Relaxed structures from a DFT study of interstitial H at the Si core of the Frank partial of vacancy type in SiC (P63mc)

They can include metastable forms and reference structures, such as a clean host or a free molecule. Learned potentials proposed many of the starting structures, and made any amorphous part.

The defect in the dipole's cell (C360HSi360, net moment 1 μB), relaxed in r2SCAN:
721
Lattice="15.9459 -19.0004 0.0069 16.0182 19.0004 0.1043 0 0 12.3107" pbc="T T T"
Si 21.266 -10.884 0.048
C 15.937 -9.073 0.035
Si 14.179 -8.367 0.027
C 21.254 -8.995 0.055
Si 19.475 -8.433 0.051
Si 24.799 -8.039 0.069
C 14.197 -6.488 0.052
C 19.482 -6.545 0.071
Si 15.983 -5.929 0.068
Si 21.237 -5.863 0.075
C 16.031 -4.059 0.1
C 21.253 -3.996 0.091
C 10.71 -3.709 0.068
Si 17.794 -3.437 0.103
Si 12.549 -3.336 0.101
C 17.87 -1.563 0.134
Si 16.129 -0.934 0.148
Si 21.34 -0.913 0.126
C 8.988 2.864 0.121
C 19.472 3.429 0.133
Si 21.228 4.007 0.116
Si 16.025 4.059 0.142
C 10.688 5.605 0.116
Si 7.119 5.747 0.069
C 16.008 5.932 0.118
C 21.269 5.86 0.1
Si 12.457 6.376 0.118
Si 17.768 6.574 0.11
C 7.128 7.655 0.068
C 12.469 8.254 0.098
C 17.768 8.465 0.091
Si 10.66 8.682 0.09
Si 15.991 9.079 0.092
C 10.664 10.564 0.071
C 12.691 -1.511 0.18
Si 10.98 -0.87 0.232
C 16.114 0.932 0.173
C 21.172 0.916 0.191
Si 14.38 1.551 0.197
Si 19.465 1.557 0.156
C 14.288 3.411 0.156
Si 10.732 3.746 0.153
C 11.041 0.918 0.29
Si 9.222 1.023 0.397
Si 6.356 0.23 1.227
C 8 -3.319 1.411
Si 4.459 -2.306 1.425
C 4.495 -0.357 1.353
Si 0.795 0.324 1.439
C 16.787 -16.753 1.481
C 18.62 -14.2 1.526
C 13.235 -14.038 1.513
Si 15.034 -13.488 1.522
C 15.043 -11.57 1.549
C 9.728 -11.107 1.527
Si 13.287 -10.824 1.543
C 7.946 -8.39 1.508
Si 11.515 -8.149 1.544
C 6.166 -5.675 1.482
Si 7.971 -5.225 1.467
C 2.631 -2.902 1.454
C 25.274 0.465 1.468
Si 27.2 0.528 1.537
C 6.35 2.285 1.484
Si 2.668 2.878 1.477
Si 20.408 -13.517 1.552
C 20.403 -11.587 1.578
Si 18.61 -10.995 1.566
C 18.6 -9.095 1.584
C 13.267 -8.932 1.559
C 23.925 -8.746 1.606
Si 16.831 -8.456 1.58
Si 22.119 -8.304 1.599
C 16.845 -6.566 1.603
C 22.119 -6.435 1.611
C 11.52 -6.266 1.56
Si 18.611 -5.935 1.612
Si 13.34 -5.832 1.593
Si 23.866 -5.708 1.607
C 18.647 -4.062 1.637
C 13.398 -3.983 1.636
C 23.844 -3.887 1.607
Si 15.183 -3.417 1.644
Si 20.396 -3.402 1.636
Si 9.818 -3.012 1.61
Si 25.5 -2.978 1.602
C 29.115 -2.935 1.585
Si 24.234 -1.105 1.574
C 30.902 -0.307 1.559
C 27.373 2.519 1.587
Si 29.195 3.026 1.594
Si 8.038 3.308 1.634
Si 23.866 3.767 1.595
C 8.03 5.218 1.621
C 23.927 5.622 1.609
Si 25.749 5.992 1.615
Si 9.777 6.098 1.647
Si 20.412 6.512 1.642
C 9.798 7.982 1.631
Si 7.983 8.375 1.609
C 15.123 8.424 1.635
C 20.417 8.392 1.625
Si 23.994 8.72 1.617
Si 13.329 8.942 1.633
Si 18.655 9.079 1.627
C 13.32 10.842 1.614
C 18.643 10.976 1.611
Si 11.512 11.299 1.608
Si 22.204 11.414 1.608
Si 16.859 11.634 1.61
C 11.498 13.215 1.599
C 16.844 13.555 1.592
Si 13.22 14.088 1.593
Si 18.641 14.173 1.584
Si 14.977 16.754 1.57
C 15.276 -1.553 1.688
C 20.487 -1.541 1.666
Si 13.549 -0.915 1.717
Si 18.725 -0.934 1.677
C 13.564 0.927 1.748
C 18.672 0.933 1.717
H 23.314 1.086 1.713
Si 16.939 1.564 1.714
Si 21.918 1.564 1.725
C 11.677 3.321 1.703
C 16.886 3.441 1.685
C 22.06 3.378 1.662
Si 13.407 3.991 1.692
Si 18.63 4.06 1.676
C 13.371 5.842 1.661
C 18.637 5.935 1.653
Si 15.124 6.538 1.655
C 9.95 -1.18 1.801
Si 11.825 1.507 1.803
C 8.764 -0.07 2.046
C 7.283 -0.561 2.613
Si 7.182 -2.511 2.905
Si 3.57 0.305 2.926
C 14.05 -16.691 3.023
Si 15.88 -16.097 3.026
Si 8.848 -7.851 3.046
C 8.834 -5.951 3.024
Si 5.315 -4.948 3.014
C 5.348 -3.004 2.974
C 1.724 -0.325 2.967
C 3.589 2.238 3.007
Si 5.406 2.908 3.031
C 15.917 -14.172 3.056
Si 17.716 -13.555 3.069
Si 12.385 -13.3 3.057
C 17.719 -11.636 3.098
C 12.383 -11.386 3.078
Si 15.945 -10.968 3.092
Si 21.266 -10.884 3.125
Si 10.637 -10.573 3.068
C 15.937 -9.073 3.112
C 21.254 -8.995 3.133
C 10.601 -8.681 3.076
Si 14.18 -8.366 3.105
Si 19.475 -8.433 3.128
Si 24.799 -8.039 3.146
C 14.197 -6.488 3.129
C 19.483 -6.544 3.148
C 24.802 -6.167 3.145
Si 15.983 -5.929 3.145
Si 10.662 -5.573 3.098
Si 26.524 -5.266 3.144
C 10.71 -3.709 3.146
Si 22.995 -3.309 3.147
C 26.498 -3.334 3.139
Si 28.169 -2.334 3.122
C 23.165 -1.404 3.134
C 28.088 -0.272 3.086
Si 29.977 0.354 3.1
Si 24.649 1.236 3.082
C 24.693 3.069 3.125
Si 26.557 3.322 3.133
C 5.385 4.872 3.084
Si 7.119 5.747 3.147
C 7.128 7.655 3.146
C 10.664 10.564 3.149
C 21.306 10.846 3.149
Si 14.176 11.553 3.149
Si 19.54 11.586 3.146
C 14.15 13.494 3.134
C 19.53 13.506 3.127
Si 15.932 14.188 3.129
C 15.908 16.117 3.111
Si 17.732 16.75 3.096
Si 21.238 -5.862 3.152
C 16.031 -4.058 3.178
C 21.256 -3.994 3.169
Si 17.795 -3.436 3.181
Si 12.549 -3.337 3.179
C 17.872 -1.563 3.214
Si 16.13 -0.934 3.228
Si 21.36 -0.906 3.202
C 8.988 2.864 3.199
C 14.289 3.411 3.235
C 19.483 3.426 3.219
Si 10.732 3.746 3.231
Si 21.239 3.999 3.219
Si 16.027 4.058 3.223
C 26.6 5.242 3.153
C 10.688 5.605 3.194
C 16.008 5.931 3.197
C 21.273 5.855 3.184
Si 23.075 6.323 3.153
Si 12.457 6.376 3.196
Si 17.768 6.573 3.19
C 23.078 8.199 3.155
C 12.468 8.254 3.176
C 17.768 8.465 3.17
Si 10.66 8.683 3.167
Si 21.322 8.955 3.161
Si 15.992 9.079 3.17
C 15.976 10.982 3.152
C 12.691 -1.511 3.258
Si 10.98 -0.87 3.31
C 16.117 0.931 3.257
C 21.255 0.927 3.302
Si 14.382 1.551 3.277
Si 19.512 1.555 3.27
C 11.041 0.918 3.368
Si 9.221 1.023 3.475
Si 6.356 0.23 4.305
C 4.495 -0.357 4.431
Si 7.971 -5.225 4.545
C 7.999 -3.319 4.488
C 2.631 -2.902 4.532
Si 4.459 -2.306 4.503
Si 0.798 0.324 4.518
C 16.789 -16.752 4.559
C 18.621 -14.199 4.604
C 13.239 -14.035 4.591
Si 15.037 -13.486 4.6
Si 20.409 -13.517 4.63
C 15.045 -11.568 4.626
C 9.732 -11.101 4.605
Si 18.61 -10.995 4.644
Si 13.288 -10.823 4.62
C 13.267 -8.931 4.636
C 7.946 -8.389 4.585
Si 11.515 -8.149 4.621
C 11.52 -6.266 4.637
C 6.166 -5.675 4.56
C 30.908 -0.306 4.639
C 25.371 0.422 4.586
Si 27.255 0.517 4.634
C 6.35 2.285 4.561
Si 2.668 2.878 4.555
Si 14.98 16.755 4.649
C 20.403 -11.587 4.656
C 18.6 -9.095 4.661
C 23.926 -8.746 4.683
Si 16.831 -8.456 4.657
Si 22.119 -8.304 4.676
C 16.846 -6.566 4.681
C 22.119 -6.435 4.689
Si 18.612 -5.934 4.69
Si 13.34 -5.833 4.67
Si 23.867 -5.708 4.684
C 18.649 -4.061 4.714
C 13.398 -3.983 4.713
C 23.847 -3.888 4.684
Si 15.183 -3.418 4.722
Si 20.4 -3.399 4.713
Si 9.818 -3.012 4.688
Si 25.501 -2.976 4.681
C 29.118 -2.935 4.663
C 20.497 -1.537 4.741
Si 24.241 -1.097 4.66
C 27.384 2.522 4.666
Si 29.201 3.029 4.672
Si 8.038 3.308 4.712
C 22.098 3.356 4.746
Si 23.881 3.795 4.683
C 8.03 5.219 4.698
C 23.937 5.642 4.684
C 13.37 5.842 4.739
C 18.639 5.933 4.731
Si 25.757 6.002 4.696
Si 9.777 6.098 4.725
Si 15.124 6.538 4.733
Si 20.414 6.509 4.722
C 9.798 7.982 4.708
Si 7.983 8.376 4.687
C 15.123 8.424 4.713
C 20.418 8.391 4.703
Si 23.995 8.721 4.695
Si 13.329 8.942 4.711
Si 18.656 9.078 4.705
C 13.32 10.842 4.692
C 18.643 10.976 4.689
Si 11.512 11.3 4.686
Si 22.204 11.415 4.685
Si 16.86 11.634 4.687
C 11.498 13.216 4.676
C 16.844 13.555 4.67
Si 13.221 14.088 4.671
Si 18.641 14.174 4.662
C 15.276 -1.554 4.765
Si 13.549 -0.916 4.795
Si 18.733 -0.937 4.755
C 13.564 0.926 4.826
C 18.688 0.927 4.8
Si 16.952 1.563 4.792
C 11.677 3.321 4.781
C 16.891 3.44 4.763
Si 13.407 3.991 4.77
Si 18.636 4.058 4.758
C 9.949 -1.18 4.878
Si 11.825 1.507 4.881
Si 22.214 1.502 4.858
C 8.763 -0.07 5.123
C 7.283 -0.561 5.691
Si 7.182 -2.511 5.982
C 1.725 -0.324 6.046
Si 3.57 0.306 6.004
Si 24.513 1.258 6.027
C 14.052 -16.691 6.102
Si 15.881 -16.096 6.105
C 15.918 -14.171 6.134
Si 17.717 -13.554 6.147
Si 12.387 -13.296 6.134
Si 10.639 -10.57 6.146
Si 8.848 -7.851 6.124
C 8.833 -5.951 6.102
Si 5.315 -4.948 6.092
C 5.348 -3.004 6.052
C 3.59 2.238 6.085
Si 5.406 2.908 6.109
C 17.72 -11.635 6.176
C 12.386 -11.383 6.156
Si 15.945 -10.968 6.17
Si 21.266 -10.884 6.203
C 15.937 -9.073 6.19
C 21.254 -8.995 6.21
C 10.601 -8.679 6.154
Si 14.179 -8.366 6.182
Si 19.475 -8.433 6.206
Si 24.8 -8.039 6.224
C 14.197 -6.488 6.207
C 19.483 -6.545 6.226
C 24.802 -6.167 6.223
Si 15.983 -5.929 6.223
Si 21.238 -5.863 6.23
Si 10.662 -5.573 6.176
Si 26.525 -5.265 6.222
C 21.256 -3.996 6.246
C 10.71 -3.709 6.223
Si 22.996 -3.314 6.224
C 26.5 -3.333 6.219
Si 28.173 -2.335 6.202
C 23.164 -1.418 6.212
C 28.109 -0.274 6.174
Si 29.985 0.354 6.184
C 24.711 3.091 6.201
Si 26.555 3.324 6.213
C 5.385 4.872 6.162
C 26.607 5.248 6.229
Si 7.119 5.747 6.224
Si 23.076 6.326 6.23
C 7.128 7.655 6.223
C 23.078 8.202 6.232
C 17.768 8.464 6.247
Si 10.66 8.683 6.245
Si 21.323 8.956 6.238
Si 15.992 9.079 6.248
C 10.664 10.564 6.227
C 21.306 10.846 6.226
C 15.976 10.982 6.23
Si 14.176 11.553 6.227
Si 19.54 11.587 6.224
C 14.15 13.494 6.212
C 19.53 13.507 6.205
Si 15.932 14.188 6.207
C 15.909 16.116 6.189
Si 17.732 16.751 6.174
C 16.032 -4.059 6.255
Si 17.796 -3.437 6.258
Si 12.549 -3.337 6.256
C 17.874 -1.564 6.29
C 12.69 -1.512 6.335
Si 16.132 -0.936 6.304
Si 21.365 -0.906 6.286
C 16.121 0.93 6.331
Si 19.548 1.55 6.338
C 8.987 2.864 6.276
C 14.291 3.41 6.312
C 19.493 3.422 6.294
Si 10.731 3.746 6.308
Si 21.253 3.981 6.286
Si 16.028 4.058 6.299
C 10.688 5.605 6.272
C 21.278 5.846 6.258
C 16.009 5.931 6.274
Si 12.456 6.376 6.273
Si 17.769 6.573 6.267
C 12.468 8.254 6.253
Si 10.979 -0.87 6.387
C 11.039 0.918 6.444
C 21.289 0.922 6.38
Si 14.385 1.55 6.353
Si 9.22 1.023 6.552
Si 6.356 0.23 7.383
C 4.495 -0.357 7.509
C 16.789 -16.752 7.638
C 6.166 -5.675 7.638
Si 7.971 -5.225 7.623
C 8 -3.319 7.566
C 2.631 -2.902 7.61
Si 4.459 -2.306 7.581
Si 0.798 0.324 7.598
C 25.297 0.45 7.595
C 6.35 2.285 7.639
Si 2.668 2.879 7.633
C 18.621 -14.199 7.682
C 13.238 -14.037 7.669
Si 15.036 -13.487 7.678
Si 20.409 -13.517 7.708
C 15.045 -11.569 7.704
C 20.403 -11.587 7.733
C 9.733 -11.1 7.682
Si 18.61 -10.995 7.721
Si 13.288 -10.822 7.699
C 18.6 -9.095 7.739
C 13.267 -8.93 7.715
Si 16.831 -8.456 7.735
C 7.946 -8.388 7.663
Si 11.515 -8.148 7.7
C 11.52 -6.266 7.715
Si 13.34 -5.833 7.748
C 29.118 -2.936 7.743
Si 24.236 -1.099 7.728
C 30.91 -0.306 7.721
Si 27.212 0.526 7.687
C 27.376 2.52 7.743
Si 29.196 3.027 7.749
C 16.844 13.555 7.748
Si 13.221 14.087 7.75
Si 18.641 14.174 7.74
Si 14.98 16.754 7.728
C 23.926 -8.746 7.761
Si 22.12 -8.304 7.754
C 16.845 -6.567 7.759
C 22.119 -6.436 7.766
Si 18.612 -5.936 7.768
Si 23.868 -5.709 7.763
C 18.648 -4.063 7.791
C 13.398 -3.984 7.791
C 23.847 -3.889 7.763
Si 15.182 -3.418 7.799
Si 20.399 -3.401 7.791
Si 9.818 -3.012 7.766
Si 25.501 -2.974 7.76
C 15.275 -1.555 7.84
C 20.494 -1.54 7.82
Si 18.733 -0.936 7.83
Si 8.038 3.308 7.789
C 16.893 3.44 7.839
C 22.096 3.356 7.83
Si 23.883 3.796 7.752
Si 13.406 3.991 7.846
Si 18.64 4.056 7.83
C 8.03 5.219 7.776
C 23.936 5.644 7.759
C 13.37 5.842 7.815
C 18.64 5.932 7.806
Si 25.757 6.002 7.77
Si 9.777 6.098 7.803
Si 15.123 6.538 7.809
Si 20.416 6.507 7.794
C 9.798 7.982 7.786
Si 7.983 8.375 7.765
C 15.123 8.424 7.79
C 20.418 8.39 7.779
Si 23.996 8.722 7.772
Si 13.329 8.942 7.788
Si 18.656 9.078 7.781
C 13.32 10.842 7.769
C 18.643 10.976 7.766
Si 11.512 11.3 7.764
Si 22.204 11.415 7.763
Si 16.86 11.633 7.765
C 11.498 13.216 7.755
Si 13.548 -0.916 7.871
C 13.561 0.926 7.9
C 18.695 0.929 7.868
Si 16.956 1.563 7.864
C 11.676 3.321 7.858
C 9.95 -1.18 7.956
Si 11.823 1.507 7.957
Si 22.18 1.506 7.972
C 8.764 -0.07 8.201
C 7.283 -0.561 8.769
C 5.348 -3.004 9.13
Si 7.182 -2.511 9.06
C 1.725 -0.325 9.125
Si 3.57 0.305 9.083
Si 24.487 1.266 9.063
C 14.047 -16.692 9.179
Si 15.878 -16.098 9.182
C 15.917 -14.172 9.212
Si 17.716 -13.555 9.225
Si 12.384 -13.299 9.211
C 12.385 -11.385 9.233
Si 15.944 -10.969 9.248
Si 10.638 -10.571 9.224
C 10.601 -8.679 9.232
Si 8.848 -7.851 9.202
C 8.834 -5.951 9.18
Si 5.315 -4.948 9.169
C 28.077 -0.272 9.24
C 3.59 2.238 9.163
Si 5.406 2.908 9.187
C 5.385 4.872 9.239
C 17.719 -11.636 9.254
Si 21.266 -10.884 9.281
C 15.937 -9.073 9.268
C 21.254 -8.995 9.288
Si 14.179 -8.366 9.261
Si 19.475 -8.433 9.284
Si 24.799 -8.039 9.302
C 14.196 -6.489 9.285
C 19.482 -6.545 9.304
C 24.801 -6.167 9.302
Si 15.982 -5.93 9.301
Si 21.237 -5.864 9.307
Si 10.662 -5.573 9.254
Si 26.524 -5.266 9.3
C 16.03 -4.059 9.332
C 21.254 -3.998 9.324
C 10.71 -3.709 9.301
Si 17.794 -3.438 9.334
Si 12.549 -3.337 9.334
Si 22.993 -3.314 9.301
C 26.497 -3.336 9.297
Si 28.165 -2.334 9.278
C 23.156 -1.418 9.286
Si 29.971 0.354 9.257
C 24.7 3.09 9.277
Si 26.548 3.321 9.289
C 26.604 5.245 9.306
C 10.688 5.605 9.349
Si 7.119 5.747 9.302
C 21.275 5.85 9.335
Si 23.075 6.326 9.306
Si 17.768 6.574 9.341
C 7.128 7.655 9.301
C 23.078 8.202 9.31
C 12.468 8.254 9.331
C 17.768 8.465 9.323
Si 10.66 8.682 9.323
Si 21.323 8.956 9.314
Si 15.991 9.079 9.325
C 10.664 10.564 9.304
C 21.306 10.846 9.303
C 15.976 10.982 9.307
Si 14.176 11.553 9.305
Si 19.54 11.587 9.302
C 14.15 13.493 9.29
C 19.531 13.507 9.282
Si 15.932 14.187 9.285
C 15.908 16.116 9.268
Si 17.732 16.75 9.252
C 17.869 -1.565 9.363
C 12.69 -1.511 9.413
Si 16.129 -0.935 9.379
Si 21.356 -0.91 9.365
C 16.111 0.93 9.399
Si 14.38 1.551 9.425
Si 19.529 1.552 9.416
C 8.988 2.864 9.354
C 14.288 3.411 9.388
C 19.488 3.424 9.372
Si 10.731 3.746 9.385
Si 21.246 3.988 9.362
Si 16.026 4.059 9.373
C 16.008 5.932 9.35
Si 12.457 6.376 9.351
Si 10.98 -0.87 9.465
C 11.041 0.918 9.522
C 21.264 0.919 9.476
Si 9.221 1.023 9.63
Si 6.357 0.23 10.461
C 8 -3.319 10.644
C 4.496 -0.357 10.587
C 16.787 -16.753 10.715
C 13.235 -14.039 10.746
C 7.946 -8.389 10.741
C 6.166 -5.675 10.715
Si 7.971 -5.225 10.701
C 2.631 -2.902 10.688
Si 4.46 -2.306 10.659
Si 0.794 0.323 10.674
C 25.268 0.456 10.66
C 6.35 2.285 10.717
Si 2.667 2.878 10.711
C 18.62 -14.2 10.76
Si 15.034 -13.488 10.755
Si 20.408 -13.518 10.785
C 15.043 -11.57 10.782
C 20.403 -11.587 10.811
C 9.731 -11.102 10.759
Si 18.609 -10.995 10.799
Si 13.287 -10.824 10.776
C 18.6 -9.095 10.817
C 13.267 -8.931 10.793
C 23.926 -8.746 10.839
Si 16.831 -8.456 10.813
Si 22.119 -8.304 10.832
Si 11.515 -8.149 10.778
C 16.845 -6.567 10.837
C 22.119 -6.436 10.845
C 11.52 -6.267 10.793
Si 18.61 -5.936 10.845
Si 13.34 -5.832 10.826
Si 23.866 -5.708 10.841
C 23.844 -3.887 10.842
Si 9.818 -3.012 10.843
Si 25.498 -2.974 10.838
C 29.115 -2.934 10.819
Si 24.226 -1.101 10.801
C 30.9 -0.307 10.795
Si 27.193 0.526 10.759
C 27.369 2.518 10.821
Si 29.191 3.025 10.827
Si 23.875 3.792 10.829
C 23.933 5.641 10.838
Si 25.754 5.999 10.847
Si 7.983 8.375 10.842
C 13.32 10.842 10.847
C 18.643 10.977 10.844
Si 11.512 11.299 10.842
Si 22.204 11.414 10.84
Si 16.859 11.634 10.843
C 11.498 13.215 10.832
C 16.844 13.555 10.826
Si 13.22 14.088 10.827
Si 18.641 14.173 10.818
Si 14.977 16.754 10.805
C 18.645 -4.063 10.869
C 13.398 -3.983 10.869
Si 15.182 -3.418 10.877
Si 20.395 -3.405 10.867
C 15.276 -1.553 10.919
C 20.483 -1.545 10.895
Si 13.548 -0.915 10.949
Si 18.722 -0.938 10.904
C 18.656 0.926 10.93
Si 16.932 1.564 10.934
Si 8.038 3.308 10.867
C 11.676 3.321 10.936
C 16.885 3.441 10.914
C 22.085 3.363 10.907
Si 13.406 3.991 10.923
Si 18.629 4.062 10.902
C 8.03 5.218 10.854
C 13.37 5.842 10.893
C 18.637 5.936 10.882
Si 9.777 6.098 10.88
Si 15.124 6.538 10.887
Si 20.411 6.513 10.869
C 9.798 7.982 10.864
C 15.123 8.424 10.868
C 20.417 8.393 10.856
Si 23.995 8.72 10.85
Si 13.329 8.942 10.866
Si 18.655 9.079 10.859
C 9.95 -1.18 11.034
C 13.563 0.927 10.978
Si 11.824 1.507 11.035
Si 22.148 1.515 11.053
C 8.764 -0.07 11.279
C 7.284 -0.561 11.846
Si 7.182 -2.511 12.138
Si 24.476 1.261 12.148
Si 5.315 -4.948 12.247
C 5.348 -3.004 12.208
C 1.724 -0.325 12.201
Si 3.569 0.305 12.159
C 3.589 2.237 12.24
C 14.045 -16.693 12.256
Si 15.878 -16.098 12.259
C 15.916 -14.173 12.29
Si 17.715 -13.555 12.302
Si 12.382 -13.301 12.289
C 17.719 -11.636 12.331
C 12.383 -11.387 12.311
Si 15.944 -10.969 12.326
Si 10.636 -10.573 12.302
C 10.601 -8.681 12.31
Si 8.848 -7.851 12.28
C 8.834 -5.951 12.257
Si 10.662 -5.573 12.332
C 28.063 -0.273 12.317
Si 29.967 0.354 12.333
Si 5.406 2.908 12.265
C 5.385 4.872 12.317
C 15.908 16.116 12.344
Si 17.732 16.75 12.329
C 24.801 -6.168 12.379
Si 26.524 -5.267 12.377
Si 22.99 -3.309 12.379
C 26.496 -3.337 12.373
Si 28.163 -2.335 12.355
C 23.15 -1.404 12.367
C 24.693 3.081 12.355
Si 26.543 3.318 12.367
C 26.6 5.241 12.384
Si 23.074 6.321 12.385
C 23.078 8.198 12.389
Si 21.322 8.954 12.393
C 21.306 10.845 12.381
C 15.975 10.982 12.385
Si 14.176 11.553 12.382
Si 19.54 11.586 12.379
C 14.15 13.493 12.367
C 19.531 13.506 12.36
Si 15.932 14.187 12.362
